Relaxed point defects in V4GaC3 (P63/mmc)

Each is one defect in a periodic cell, named by the atoms that it adds and removes. Nearby atoms may have rearranged, and its site needn't be the most stable one. Unless it was free, the lattice is the bulk crystal's, which may come from another functional.

One interstitial H atom (C24Ga8HV32), relaxed in r2SCAN with the lattice free:
65
Lattice="2.9169 5.0523 0 2.9169 -5.0523 0 0 0 -22.5469" pbc="T T T"
C 0.002 -0.005 -22.506
C 2.918 -0.005 -22.506
C 1.46 2.52 -22.506
C 4.377 2.521 -22.506
V 2.918 -3.373 -21.273
V 1.46 -0.848 -21.273
V 4.377 -0.847 -21.275
V 2.919 1.679 -21.273
C 2.918 -1.69 -20.061
C 1.46 0.837 -20.06
C 4.377 0.837 -20.061
C 2.919 3.363 -20.061
V 2.919 -0.005 -19.012
V 1.46 2.521 -19.012
V 4.377 2.521 -19.01
V 2.918 5.047 -19.012
Ga 2.919 -3.374 -16.892
Ga 1.46 -0.847 -16.892
Ga 4.377 -0.847 -16.892
Ga 2.919 1.679 -16.892
V 2.919 -0.005 -14.773
V 1.46 2.521 -14.773
V 4.377 2.521 -14.773
V 2.919 5.047 -14.773
C 2.919 -1.689 -13.722
C 1.46 0.837 -13.723
C 4.377 0.837 -13.722
C 2.919 3.363 -13.722
V 2.919 -3.374 -12.511
V 1.46 -0.847 -12.511
V 4.377 -0.847 -12.51
V 2.918 1.679 -12.511
C 2.918 -0.005 -11.278
C 1.46 2.52 -11.278
C 4.377 2.521 -11.279
C 2.919 5.047 -11.278
V 2.916 -1.691 -10.049
V 1.46 0.837 -10.047
V 4.377 0.839 -10.049
V 2.921 3.362 -10.049
C 2.918 -3.373 -8.832
C 1.46 -0.848 -8.832
C 4.377 -0.847 -8.846
C 2.919 1.679 -8.832
V 4.377 -2.519 -7.785
V 2.93 -0.012 -7.785
V 5.825 -0.012 -7.785
V 4.377 2.521 -7.777
Ga 1.46 0.837 -5.825
Ga 2.918 -1.69 -5.624
Ga 4.377 0.838 -5.624
Ga 2.92 3.362 -5.624
H 1.46 0.837 -4.137
V 2.925 -0.009 -3.455
V 1.46 2.528 -3.455
V 4.377 2.521 -3.465
V 2.912 5.043 -3.455
C 2.912 -3.37 -2.401
C 1.46 -0.855 -2.401
C 4.377 -0.847 -2.384
C 2.925 1.683 -2.401
V 2.916 -1.691 -1.193
V 1.46 0.837 -1.177
V 4.377 0.84 -1.193
V 2.921 3.361 -1.193

One interstitial N atom (C42Ga14NV56), relaxed in r2SCAN with the lattice free:
113
Lattice="5.8471 5.0638 0 1.4618 -7.5957 0 0 0 -22.4141" pbc="T T T"
V 1.465 -5.91 -21.179
V 2.926 -3.386 -21.179
V 5.856 -3.381 -21.198
V 1.46 -0.857 -21.198
V 4.386 -0.85 -21.211
V 2.921 1.682 -21.179
V 5.843 1.688 -21.198
C 1.472 -4.23 -19.96
C 4.378 -4.232 -19.96
C 2.928 -1.699 -19.999
C 5.851 -1.689 -19.999
C 1.462 0.848 -19.96
C 4.38 0.838 -19.999
C 5.848 3.37 -20.007
V 1.453 -2.522 -18.95
V 4.4 -2.522 -18.948
V 2.931 -0.025 -18.948
V 5.828 -0.002 -18.948
V 4.406 2.527 -18.95
V 5.839 5.041 -18.95
V 2.925 -5.07 -18.839
Ga 1.245 -6.048 -16.82
N 2.925 -5.07 -16.82
Ga 5.81 -3.459 -16.82
Ga 2.917 -3.126 -16.82
Ga 1.415 -0.778 -16.82
Ga 4.386 -0.85 -16.82
Ga 3.15 1.561 -16.82
Ga 5.934 1.687 -16.82
V 2.925 -5.07 -14.802
V 1.453 -2.522 -14.691
V 4.4 -2.522 -14.692
V 2.931 -0.025 -14.692
V 5.828 -0.002 -14.692
V 4.406 2.527 -14.691
V 5.839 5.041 -14.691
C 1.472 -4.23 -13.68
C 4.378 -4.232 -13.68
C 1.462 0.848 -13.68
C 2.928 -1.699 -13.642
C 5.851 -1.689 -13.642
C 4.38 0.838 -13.642
C 5.848 3.37 -13.634
V 1.465 -5.91 -12.461
V 2.926 -3.385 -12.461
V 2.921 1.683 -12.461
V 5.856 -3.381 -12.443
V 1.46 -0.857 -12.443
V 4.386 -0.85 -12.43
V 5.843 1.688 -12.443
C 2.925 -5.07 -11.223
C 1.465 -2.538 -11.214
C 4.385 -2.539 -11.214
C 0 -0.003 -11.214
C 2.924 -0.004 -11.214
C 5.851 -0.006 -11.214
C 4.385 2.524 -11.214
V 1.464 -4.225 -9.989
V 4.387 -4.227 -9.989
V 2.923 -1.694 -9.985
V 5.849 -1.695 -9.985
V 1.462 0.838 -9.989
V 4.387 0.839 -9.985
V 5.848 3.37 -9.984
C 1.463 -5.913 -8.777
C 2.925 -3.382 -8.777
C 5.848 -3.382 -8.776
C 1.463 -0.849 -8.776
C 4.386 -0.85 -8.774
C 2.924 1.682 -8.777
C 5.849 1.682 -8.776
V 2.925 -5.07 -7.727
V 1.463 -2.538 -7.725
V 4.387 -2.538 -7.726
V 0.001 -0.005 -7.725
V 2.924 -0.006 -7.726
V 5.848 -0.005 -7.726
V 4.386 2.526 -7.725
Ga 1.463 -4.226 -5.613
Ga 4.386 -4.226 -5.613
Ga 2.925 -1.693 -5.613
Ga 5.848 -1.694 -5.613
Ga 1.463 0.839 -5.613
Ga 4.387 0.838 -5.613
Ga 5.848 3.37 -5.613
V 2.925 -5.07 -3.5
V 1.463 -2.538 -3.501
V 4.387 -2.538 -3.5
V 0.001 -0.005 -3.501
V 2.924 -0.006 -3.5
V 5.848 -0.005 -3.5
V 4.386 2.526 -3.501
C 5.848 -3.382 -2.451
C 1.463 -0.849 -2.451
C 4.386 -0.85 -2.452
C 5.849 1.682 -2.451
C 1.463 -5.913 -2.45
C 2.925 -3.382 -2.45
C 2.924 1.682 -2.45
V 1.464 -4.225 -1.238
V 4.387 -4.227 -1.238
V 2.923 -1.694 -1.242
V 5.849 -1.695 -1.242
V 1.462 0.838 -1.238
V 4.387 0.839 -1.242
V 5.848 3.37 -1.243
C 2.925 -5.07 -0.003
C 1.465 -2.538 -0.012
C 4.385 -2.539 -0.012
C 0 -0.003 -0.012
C 2.924 -0.004 -0.012
C 5.851 -0.006 -0.012
C 4.385 2.524 -0.012

One interstitial S atom (C42Ga14SV56), relaxed in r2SCAN with the lattice free:
113
Lattice="5.8584 5.0735 0 1.4646 -7.6102 0 0 0 -22.5688" pbc="T T T"
V 1.455 -5.927 -21.394
V 2.934 -3.377 -21.394
V 5.861 -3.391 -21.393
V 1.463 -0.851 -21.393
V 4.395 -0.851 -21.398
V 2.938 1.677 -21.394
V 5.861 1.688 -21.393
C 1.463 -4.231 -20.172
C 4.399 -4.233 -20.172
C 2.938 -1.7 -20.189
C 5.858 -1.688 -20.189
C 1.465 0.836 -20.172
C 4.388 0.834 -20.189
C 5.859 3.376 -20.198
V 2.93 -5.079 -19.181
V 1.454 -2.523 -19.145
V 4.417 -2.524 -19.127
V 2.935 -0.034 -19.127
V 5.832 0.004 -19.127
V 4.418 2.531 -19.145
V 5.848 5.048 -19.145
S 2.93 -5.079 -16.936
Ga 5.792 -3.572 -16.936
Ga 2.89 -2.829 -16.936
Ga 6.86 -1.166 -16.936
Ga 4.395 -0.851 -16.936
Ga 1.341 -0.701 -16.936
Ga 3.435 1.44 -16.936
Ga 6.052 1.719 -16.936
V 2.93 -5.079 -14.692
V 1.454 -2.523 -14.728
V 4.417 -2.524 -14.746
V 2.935 -0.034 -14.746
V 5.832 0.004 -14.746
V 4.418 2.531 -14.728
V 5.848 5.048 -14.728
C 1.463 -4.231 -13.701
C 4.399 -4.233 -13.701
C 2.938 -1.7 -13.684
C 5.858 -1.688 -13.684
C 1.465 0.836 -13.701
C 4.388 0.834 -13.684
C 5.859 3.376 -13.675
V 1.455 -5.927 -12.479
V 2.934 -3.377 -12.479
V 5.861 -3.391 -12.48
V 1.463 -0.851 -12.48
V 4.395 -0.851 -12.475
V 2.938 1.677 -12.479
V 5.861 1.688 -12.48
C 2.93 -5.079 -11.25
C 1.468 -2.543 -11.248
C 4.394 -2.543 -11.248
C 0.001 -0.004 -11.248
C 2.931 -0.005 -11.248
C 5.86 -0.007 -11.248
C 4.393 2.53 -11.248
V 1.467 -4.234 -10.02
V 4.394 -4.235 -10.02
V 2.929 -1.696 -10.019
V 5.859 -1.699 -10.019
V 1.465 0.841 -10.02
V 4.397 0.84 -10.019
V 5.859 3.376 -10.022
C 1.466 -5.925 -8.81
C 2.93 -3.388 -8.81
C 5.86 -3.389 -8.81
C 1.465 -0.851 -8.81
C 4.395 -0.851 -8.81
C 2.93 1.685 -8.81
C 5.86 1.686 -8.81
V 2.93 -5.079 -7.762
V 1.465 -2.543 -7.763
V 4.395 -2.543 -7.762
V 0.002 -0.006 -7.763
V 2.93 -0.005 -7.762
V 5.86 -0.006 -7.762
V 4.395 2.531 -7.763
Ga 1.466 -4.234 -5.652
Ga 4.395 -4.234 -5.652
Ga 2.93 -1.697 -5.652
Ga 5.859 -1.697 -5.652
Ga 1.465 0.84 -5.652
Ga 4.395 0.84 -5.652
Ga 5.859 3.376 -5.652
V 2.93 -5.079 -3.542
V 1.465 -2.543 -3.541
V 4.395 -2.543 -3.542
V 0.002 -0.006 -3.541
V 2.93 -0.005 -3.542
V 5.86 -0.006 -3.542
V 4.395 2.531 -3.541
C 1.466 -5.925 -2.493
C 2.93 -3.388 -2.493
C 5.86 -3.389 -2.494
C 1.465 -0.851 -2.494
C 4.395 -0.851 -2.494
C 2.93 1.685 -2.493
C 5.86 1.686 -2.494
V 1.467 -4.234 -1.284
V 4.394 -4.235 -1.284
V 2.929 -1.696 -1.285
V 5.859 -1.699 -1.285
V 1.465 0.841 -1.284
V 4.397 0.84 -1.285
V 5.859 3.376 -1.282
C 2.93 -5.079 -0.054
C 1.468 -2.543 -0.056
C 4.394 -2.543 -0.056
C 0.001 -0.004 -0.056
C 2.931 -0.005 -0.056
C 5.86 -0.007 -0.056
C 4.393 2.53 -0.056

One interstitial F atom (C42FGa14V56), relaxed in r2SCAN with the lattice free:
113
Lattice="5.8471 5.0637 0 1.4618 -7.5955 0 0 0 -22.4811" pbc="T T T"
C 2.926 -5.066 -22.471
C 1.461 -2.534 -22.471
C 4.387 -2.532 -22.471
C 0.001 -0.001 -22.47
C 2.923 -0.001 -22.47
C 5.848 -0.003 -22.47
C 4.388 2.532 -22.47
V 1.463 -5.909 -21.239
V 2.925 -3.377 -21.239
V 5.849 -3.377 -21.239
V 1.463 -0.845 -21.239
V 4.387 -0.846 -21.239
V 2.924 1.687 -21.239
V 5.849 1.687 -21.239
C 1.463 -4.221 -20.029
C 4.386 -4.221 -20.029
C 2.925 -1.689 -20.029
C 5.848 -1.689 -20.03
C 1.463 0.842 -20.03
C 4.386 0.843 -20.029
C 5.848 3.374 -20.03
V 2.924 -5.065 -18.981
V 1.463 -2.533 -18.981
V 4.387 -2.533 -18.981
V 0.001 -0.001 -18.981
V 2.925 -0.002 -18.98
V 5.848 -0.001 -18.98
V 4.386 2.531 -18.98
Ga 1.463 -5.909 -16.867
Ga 2.925 -3.377 -16.867
Ga 5.848 -3.377 -16.867
Ga 1.462 -0.845 -16.867
Ga 4.386 -0.845 -16.867
Ga 2.925 1.687 -16.867
Ga 5.848 1.686 -16.867
V 2.924 -5.065 -14.753
V 1.463 -2.533 -14.753
V 4.387 -2.533 -14.753
V 0.001 -0.001 -14.753
V 2.925 -0.002 -14.753
V 5.848 -0.001 -14.753
V 4.386 2.531 -14.753
C 1.463 -4.221 -13.704
C 4.386 -4.221 -13.704
C 2.925 -1.689 -13.704
C 5.848 -1.689 -13.704
C 1.463 0.842 -13.704
C 4.386 0.843 -13.704
C 5.848 3.374 -13.704
V 1.463 -5.909 -12.494
V 2.925 -3.377 -12.494
V 5.849 -3.377 -12.494
V 1.463 -0.845 -12.494
V 4.387 -0.846 -12.495
V 2.924 1.687 -12.495
V 5.849 1.687 -12.495
C 2.926 -5.066 -11.262
C 1.461 -2.534 -11.262
C 4.387 -2.532 -11.262
C 0.001 -0.001 -11.263
C 2.923 -0.001 -11.263
C 5.848 -0.003 -11.263
C 4.388 2.532 -11.263
V 1.465 -4.225 -10.032
V 4.388 -4.217 -10.032
V 2.92 -1.69 -10.032
V 5.849 -1.688 -10.029
V 1.464 0.841 -10.029
V 4.386 0.843 -10.038
V 5.847 3.374 -10.029
C 1.465 -5.919 -8.808
C 2.925 -3.377 -8.837
C 5.856 -3.371 -8.808
C 1.454 -0.842 -8.808
C 4.389 -0.841 -8.83
C 2.927 1.682 -8.83
C 5.843 1.687 -8.83
V 2.936 -5.056 -7.782
V 1.465 -2.548 -7.782
V 4.372 -2.528 -7.782
V 0.001 -0.001 -7.772
V 2.936 -0.004 -7.767
V 5.844 0.01 -7.767
V 4.378 2.522 -7.767
Ga 1.555 -4.387 -5.626
Ga 4.483 -4.058 -5.626
Ga 2.735 -1.687 -5.626
Ga 5.433 -1.488 -5.626
F 0.001 -0.001 -5.626
Ga 4.386 0.843 -5.626
Ga 1.844 1.101 -5.626
Ga 5.881 2.915 -5.626
V 2.936 -5.056 -3.47
V 1.465 -2.548 -3.47
V 4.372 -2.528 -3.47
V 0.001 -0.001 -3.48
V 2.936 -0.004 -3.485
V 5.844 0.01 -3.485
V 4.378 2.522 -3.485
C 1.465 -5.919 -2.444
C 2.925 -3.377 -2.415
C 5.856 -3.371 -2.444
C 1.454 -0.842 -2.444
C 4.389 -0.841 -2.422
C 2.927 1.682 -2.422
C 5.843 1.687 -2.422
V 1.465 -4.225 -1.22
V 4.388 -4.217 -1.22
V 2.92 -1.689 -1.22
V 5.849 -1.688 -1.223
V 1.464 0.841 -1.223
V 4.386 0.843 -1.214
V 5.847 3.374 -1.223

One interstitial Ni atom (C42Ga14NiV56), relaxed in r2SCAN with the lattice free:
113
Lattice="5.8472 5.0638 0 1.4618 -7.5958 0 0 0 -22.5137" pbc="T T T"
C 2.924 -5.078 -22.498
C 4.387 -2.551 -22.496
C 1.461 -2.548 -22.496
C 0.003 -0.017 -22.498
C 2.926 -0.015 -22.496
C 5.847 -0.018 -22.498
C 4.387 2.516 -22.5
V 1.463 -5.924 -21.271
V 2.924 -3.392 -21.264
V 5.847 -3.392 -21.268
V 1.463 -0.86 -21.264
V 4.387 -0.861 -21.264
V 2.925 1.67 -21.268
V 5.849 1.673 -21.268
C 1.463 -4.236 -20.057
C 4.386 -4.236 -20.056
C 2.925 -1.704 -20.054
C 5.848 -1.704 -20.057
C 1.463 0.828 -20.057
C 4.387 0.828 -20.056
C 5.848 3.36 -20.056
V 2.924 -5.081 -19.007
V 1.463 -2.548 -19.006
V 4.387 -2.549 -19.006
V 2.925 -0.016 -19.006
V 5.849 -0.016 -19.007
V 4.387 2.516 -19.007
V 5.848 5.048 -19.007
Ga 1.463 -5.924 -16.894
Ga 2.924 -3.393 -16.894
Ga 5.849 -3.393 -16.894
Ga 1.462 -0.859 -16.894
Ga 4.387 -0.86 -16.894
Ga 2.925 1.673 -16.894
Ga 5.848 1.671 -16.894
V 2.924 -5.081 -14.78
V 1.463 -2.548 -14.782
V 4.387 -2.549 -14.782
V 2.925 -0.016 -14.782
V 5.849 -0.016 -14.78
V 4.387 2.516 -14.78
V 5.848 5.048 -14.78
C 1.463 -4.236 -13.731
C 4.386 -4.236 -13.731
C 2.925 -1.704 -13.734
C 5.848 -1.704 -13.731
C 1.463 0.828 -13.731
C 4.387 0.828 -13.731
C 5.848 3.36 -13.731
V 1.463 -5.924 -12.517
V 2.924 -3.392 -12.524
V 5.847 -3.392 -12.519
V 1.463 -0.86 -12.524
V 4.387 -0.861 -12.524
V 2.925 1.67 -12.519
V 5.849 1.673 -12.519
C 2.924 -5.078 -11.29
C 4.387 -2.551 -11.292
C 1.461 -2.548 -11.292
C 0.003 -0.017 -11.29
C 2.926 -0.015 -11.292
C 5.847 -0.018 -11.29
C 4.387 2.516 -11.287
V 1.461 -4.235 -10.051
V 4.383 -4.245 -10.062
V 2.925 -1.704 -10.078
V 5.848 -1.706 -10.051
V 1.465 0.829 -10.051
V 4.396 0.829 -10.062
V 5.843 3.367 -10.062
C 2.905 -3.407 -8.855
C 4.409 -0.87 -8.855
C 1.46 -0.836 -8.855
C 1.463 -5.924 -8.848
C 5.848 -3.391 -8.838
C 2.924 1.671 -8.838
C 5.849 1.672 -8.838
V 2.911 -5.093 -7.775
V 4.345 -2.573 -7.825
V 1.462 -2.5 -7.825
V 7.305 -2.53 -7.775
V 2.967 -0.04 -7.825
V 5.867 -0.021 -7.775
V 4.387 2.516 -7.783
Ni 1.463 -5.924 -5.637
Ga 4.348 -4.349 -5.637
Ga 1.46 -3.776 -5.637
Ga 5.451 -1.937 -5.637
Ga 2.925 -1.704 -5.637
Ga 1.863 0.6 -5.637
Ga 4.504 0.85 -5.637
Ga 5.77 3.45 -5.637
V 2.911 -5.093 -3.498
V 7.305 -2.53 -3.498
V 5.867 -0.021 -3.498
V 4.387 2.516 -3.49
V 4.345 -2.573 -3.448
V 1.462 -2.5 -3.448
V 2.967 -0.04 -3.448
C 1.463 -5.924 -2.426
C 2.905 -3.407 -2.418
C 5.848 -3.391 -2.436
C 4.409 -0.87 -2.418
C 1.46 -0.836 -2.418
C 2.924 1.671 -2.436
C 5.849 1.672 -2.436
V 1.461 -4.235 -1.223
V 4.383 -4.245 -1.212
V 2.925 -1.704 -1.196
V 5.848 -1.706 -1.223
V 1.465 0.829 -1.223
V 4.396 0.829 -1.212
V 5.843 3.367 -1.212

One interstitial O atom (C42Ga14OV56), relaxed in r2SCAN with the lattice free:
113
Lattice="5.8447 5.0617 0 1.4612 -7.5925 0 0 0 -22.4422" pbc="T T T"
V 1.462 -5.91 -21.219
V 2.925 -3.381 -21.219
V 5.848 -3.382 -21.227
V 1.46 -0.85 -21.228
V 4.385 -0.849 -21.238
V 2.922 1.681 -21.219
V 5.846 1.684 -21.228
C 1.474 -4.229 -19.999
C 4.375 -4.231 -19.999
C 2.927 -1.696 -20.028
C 5.847 -1.689 -20.028
C 1.461 0.85 -19.999
C 4.381 0.836 -20.028
C 5.846 3.369 -20.034
V 1.456 -2.521 -18.977
V 4.394 -2.525 -18.972
V 2.929 -0.02 -18.972
V 5.831 -0.004 -18.972
V 4.401 2.523 -18.977
V 5.835 5.043 -18.977
V 2.923 -5.068 -18.927
Ga 1.214 -6.07 -16.841
O 2.923 -5.068 -16.841
Ga 5.788 -3.481 -16.841
Ga 2.91 -3.086 -16.841
Ga 4.385 -0.849 -16.841
Ga 1.403 -0.749 -16.841
Ga 3.185 1.546 -16.841
Ga 5.962 1.682 -16.841
V 2.923 -5.068 -14.756
V 1.456 -2.521 -14.706
V 4.394 -2.525 -14.711
V 2.929 -0.02 -14.711
V 5.831 -0.004 -14.711
V 4.401 2.523 -14.706
V 5.835 5.043 -14.706
C 1.474 -4.229 -13.683
C 4.375 -4.231 -13.683
C 2.927 -1.696 -13.655
C 5.847 -1.689 -13.655
C 1.461 0.85 -13.683
C 4.381 0.836 -13.655
C 5.846 3.369 -13.648
V 1.462 -5.91 -12.464
V 2.925 -3.381 -12.464
V 5.848 -3.382 -12.455
V 1.46 -0.85 -12.455
V 2.922 1.681 -12.464
V 5.846 1.684 -12.455
V 4.385 -0.849 -12.444
C 2.923 -5.068 -11.228
C 1.464 -2.536 -11.225
C 4.383 -2.538 -11.224
C 2.923 -0.004 -11.224
C 5.848 -0.007 -11.224
C 4.384 2.523 -11.225
C 5.844 5.057 -11.225
V 1.463 -4.224 -9.995
V 4.384 -4.224 -9.995
V 2.923 -1.693 -9.992
V 5.846 -1.694 -9.992
V 1.462 0.838 -9.995
V 4.385 0.839 -9.992
V 5.846 3.369 -9.992
C 1.462 -5.911 -8.784
C 2.924 -3.381 -8.784
C 5.846 -3.381 -8.784
C 1.462 -0.849 -8.784
C 4.385 -0.849 -8.783
C 2.923 1.681 -8.784
C 5.846 1.682 -8.784
V 2.923 -5.068 -7.735
V 1.462 -2.537 -7.734
V 4.385 -2.537 -7.734
V 0.001 -0.005 -7.734
V 2.923 -0.006 -7.734
V 5.846 -0.005 -7.734
V 4.384 2.525 -7.734
Ga 1.463 -4.224 -5.62
Ga 4.384 -4.224 -5.62
Ga 2.923 -1.693 -5.62
Ga 5.846 -1.693 -5.62
Ga 1.462 0.838 -5.62
Ga 4.385 0.838 -5.62
Ga 5.846 3.369 -5.62
V 2.923 -5.068 -3.506
V 1.462 -2.537 -3.507
V 4.385 -2.537 -3.506
V 0.001 -0.005 -3.507
V 2.923 -0.006 -3.506
V 5.846 -0.005 -3.506
V 4.384 2.525 -3.507
C 1.462 -5.911 -2.456
C 2.924 -3.381 -2.456
C 5.846 -3.381 -2.457
C 1.462 -0.849 -2.457
C 4.385 -0.849 -2.458
C 2.923 1.681 -2.456
C 5.846 1.682 -2.457
V 1.463 -4.224 -1.245
V 4.384 -4.224 -1.245
V 2.923 -1.693 -1.248
V 5.846 -1.694 -1.248
V 1.462 0.838 -1.245
V 4.385 0.839 -1.248
V 5.846 3.369 -1.248
C 2.923 -5.068 -0.013
C 1.464 -2.536 -0.016
C 4.383 -2.538 -0.017
C 2.923 -0.004 -0.017
C 5.848 -0.007 -0.017
C 4.384 2.523 -0.016
C 5.844 5.057 -0.016

One interstitial B atom (BC42Ga14V56), relaxed in r2SCAN with the lattice free:
113
Lattice="5.8527 5.0686 0 1.4632 -7.6029 0 0 0 -22.434" pbc="T T T"
C 2.936 -5.066 -22.424
C 1.472 -2.531 -22.426
C 4.399 -2.532 -22.425
C 0.009 0.003 -22.424
C 2.935 0.002 -22.424
C 5.863 0.003 -22.426
C 4.399 2.536 -22.426
V 1.473 -5.91 -21.19
V 2.936 -3.378 -21.196
V 5.864 -3.375 -21.196
V 1.472 -0.842 -21.19
V 4.397 -0.841 -21.196
V 2.936 1.691 -21.19
V 5.862 1.692 -21.2
C 1.475 -4.223 -19.987
C 4.399 -4.223 -19.984
C 2.934 -1.686 -19.984
C 5.863 -1.686 -19.984
C 1.473 0.847 -19.978
C 4.396 0.846 -19.987
C 5.862 3.385 -19.987
V 2.936 -5.066 -18.928
V 1.47 -2.539 -18.944
V 4.399 -2.532 -18.945
V 0.009 0.003 -18.928
V 2.936 0.002 -18.928
V 5.857 0.009 -18.944
V 4.407 2.538 -18.944
Ga 1.429 -5.876 -16.829
Ga 5.82 -3.389 -16.834
Ga 2.946 -3.334 -16.834
Ga 1.464 -0.897 -16.829
Ga 4.431 -0.872 -16.834
Ga 2.987 1.712 -16.829
Ga 5.862 1.692 -16.807
C 1.473 0.847 -15.336
V 2.944 -4.913 -14.749
V 7.188 -2.601 -14.749
V 1.459 -2.544 -14.682
V 4.399 -2.532 -14.674
V 3.064 -0.081 -14.749
V 5.858 0.021 -14.682
V 4.417 2.531 -14.682
B 1.473 0.847 -13.737
C 1.466 -4.213 -13.632
C 4.415 -4.213 -13.629
C 2.935 -1.704 -13.629
C 5.847 -1.677 -13.629
C 4.41 0.849 -13.632
C 5.858 3.372 -13.632
V 1.445 -5.89 -12.415
V 2.935 -3.383 -12.413
V 5.868 -3.374 -12.413
V 1.468 -0.876 -12.415
V 4.394 -0.839 -12.413
V 2.967 1.705 -12.415
V 5.862 1.692 -12.427
C 2.937 -5.071 -11.197
C 1.474 -2.534 -11.187
C 4.399 -2.532 -11.189
C 0.013 0.006 -11.197
C 2.931 0.004 -11.197
C 5.859 0.003 -11.187
C 4.401 2.539 -11.187
V 1.474 -4.225 -9.966
V 4.395 -4.223 -9.965
V 2.936 -1.683 -9.965
V 5.866 -1.689 -9.965
V 1.473 0.847 -9.97
V 4.395 0.849 -9.966
V 5.865 3.385 -9.966
C 1.474 -5.911 -8.752
C 2.935 -3.377 -8.751
C 5.863 -3.377 -8.751
C 1.472 -0.841 -8.752
C 4.399 -0.842 -8.751
C 2.935 1.691 -8.752
C 5.862 1.692 -8.752
V 2.936 -5.067 -7.703
V 1.473 -2.532 -7.704
V 4.399 -2.532 -7.703
V 0.01 0.003 -7.703
V 2.935 0.003 -7.703
V 5.862 0.003 -7.704
V 4.399 2.537 -7.704
Ga 1.473 -4.221 -5.592
Ga 4.398 -4.221 -5.591
Ga 2.936 -1.686 -5.591
Ga 5.862 -1.687 -5.591
Ga 1.473 0.847 -5.591
Ga 4.399 0.847 -5.592
Ga 5.862 3.381 -5.592
V 2.936 -5.066 -3.479
V 1.473 -2.532 -3.479
V 4.399 -2.532 -3.479
V 0.009 0.003 -3.479
V 2.936 0.003 -3.479
V 5.862 0.003 -3.479
V 4.399 2.537 -3.479
C 1.473 -5.911 -2.43
C 2.936 -3.377 -2.431
C 5.862 -3.376 -2.431
C 1.473 -0.842 -2.43
C 4.399 -0.842 -2.431
C 2.936 1.692 -2.43
C 5.862 1.692 -2.431
V 1.472 -4.222 -1.222
V 4.399 -4.221 -1.221
V 2.935 -1.687 -1.221
V 5.862 -1.686 -1.221
V 1.473 0.847 -1.219
V 4.399 0.848 -1.222
V 5.862 3.382 -1.222

One interstitial He atom (C42Ga14HeV56), relaxed in r2SCAN with the lattice free:
113
Lattice="7.3006 -2.5281 0.005 1.4581 -7.5903 0.0035 -0.0131 0.0075 -22.5181" pbc="T T T"
V 5.815 -8.444 -21.327
V 1.432 -5.902 -21.328
V 4.364 -5.917 -21.345
V 7.273 -5.908 -21.325
V 2.889 -3.378 -21.322
V 5.817 -3.382 -21.326
V 1.431 -0.851 -21.329
C 7.272 -9.282 -20.12
C 2.889 -6.754 -20.123
C 5.807 -6.758 -20.122
C 1.422 -4.213 -20.089
C 4.356 -4.219 -20.117
C 7.27 -4.222 -20.12
C 2.898 -1.691 -20.117
V 4.348 -7.598 -19.063
V 7.24 -7.603 -19.065
V 2.92 -5.081 -19.104
V 5.814 -5.069 -19.071
V 1.423 -2.505 -19.063
V 4.358 -2.532 -19.05
V 7.27 -2.531 -19.065
He 2.157 -4.682 -17.653
Ga 5.776 -8.247 -16.91
Ga 4.3 -5.914 -16.889
Ga 7.305 -5.878 -16.9
Ga 5.745 -3.555 -16.906
Ga 1.375 -0.773 -16.908
Ga 8.353 -8.798 -16.826
Ga 3.012 -2.943 -16.834
V 4.365 -7.623 -14.75
V 7.281 -7.597 -14.754
V 2.928 -5.085 -14.763
V 1.448 -2.537 -14.761
V 5.837 -5.087 -14.745
V 7.286 -2.574 -14.717
V 4.41 -2.523 -14.741
C 7.301 -9.28 -13.675
C 2.91 -6.762 -13.709
C 5.824 -6.769 -13.694
C 1.456 -4.231 -13.728
C 4.371 -4.232 -13.713
C 7.287 -4.248 -13.683
C 2.917 -1.707 -13.696
V 5.834 -8.448 -12.48
V 1.455 -5.917 -12.493
V 4.367 -5.922 -12.487
V 7.292 -5.92 -12.488
V 2.914 -3.391 -12.499
V 5.831 -3.396 -12.478
V 1.454 -0.863 -12.485
C 4.369 -7.607 -11.253
C 7.293 -7.607 -11.253
C 2.913 -5.076 -11.258
C 5.832 -5.079 -11.253
C 1.453 -2.549 -11.26
C 4.371 -2.548 -11.255
C 7.294 -2.545 -11.252
V 7.291 -9.293 -10.02
V 2.91 -6.764 -10.023
V 5.831 -6.762 -10.023
V 1.452 -4.234 -10.029
V 4.371 -4.234 -10.024
V 7.292 -4.233 -10.021
V 2.912 -1.704 -10.026
C 5.83 -8.449 -8.811
C 1.45 -5.92 -8.815
C 4.37 -5.92 -8.812
C 7.291 -5.919 -8.812
C 2.911 -3.39 -8.815
C 5.831 -3.39 -8.812
C 1.451 -0.86 -8.816
V 4.369 -7.606 -7.762
V 7.29 -7.605 -7.76
V 2.909 -5.076 -7.764
V 5.83 -5.076 -7.761
V 1.45 -2.547 -7.766
V 4.371 -2.546 -7.764
V 7.291 -2.545 -7.762
Ga 1.448 -4.232 -5.65
Ga 2.909 -1.702 -5.65
Ga 7.287 -9.291 -5.645
Ga 2.907 -6.762 -5.649
Ga 5.828 -6.761 -5.647
Ga 4.368 -4.232 -5.649
Ga 7.289 -4.231 -5.647
V 4.367 -7.605 -3.534
V 7.288 -7.604 -3.532
V 2.907 -5.075 -3.535
V 5.827 -5.074 -3.533
V 1.447 -2.545 -3.536
V 4.368 -2.544 -3.535
V 7.288 -2.544 -3.534
C 5.826 -8.447 -2.482
C 1.445 -5.919 -2.485
C 4.366 -5.917 -2.484
C 7.287 -5.917 -2.482
C 2.907 -3.388 -2.485
C 5.827 -3.387 -2.483
C 1.447 -0.858 -2.487
V 7.285 -9.291 -1.27
V 2.905 -6.761 -1.277
V 5.827 -6.761 -1.273
V 1.447 -4.232 -1.275
V 4.366 -4.229 -1.274
V 7.286 -4.23 -1.269
V 2.906 -1.699 -1.275
C 4.365 -7.606 -0.044
C 7.286 -7.603 -0.04
C 2.904 -5.071 -0.043
C 5.827 -5.074 -0.042
C 1.447 -2.544 -0.043
C 4.365 -2.544 -0.041
C 7.287 -2.541 -0.04
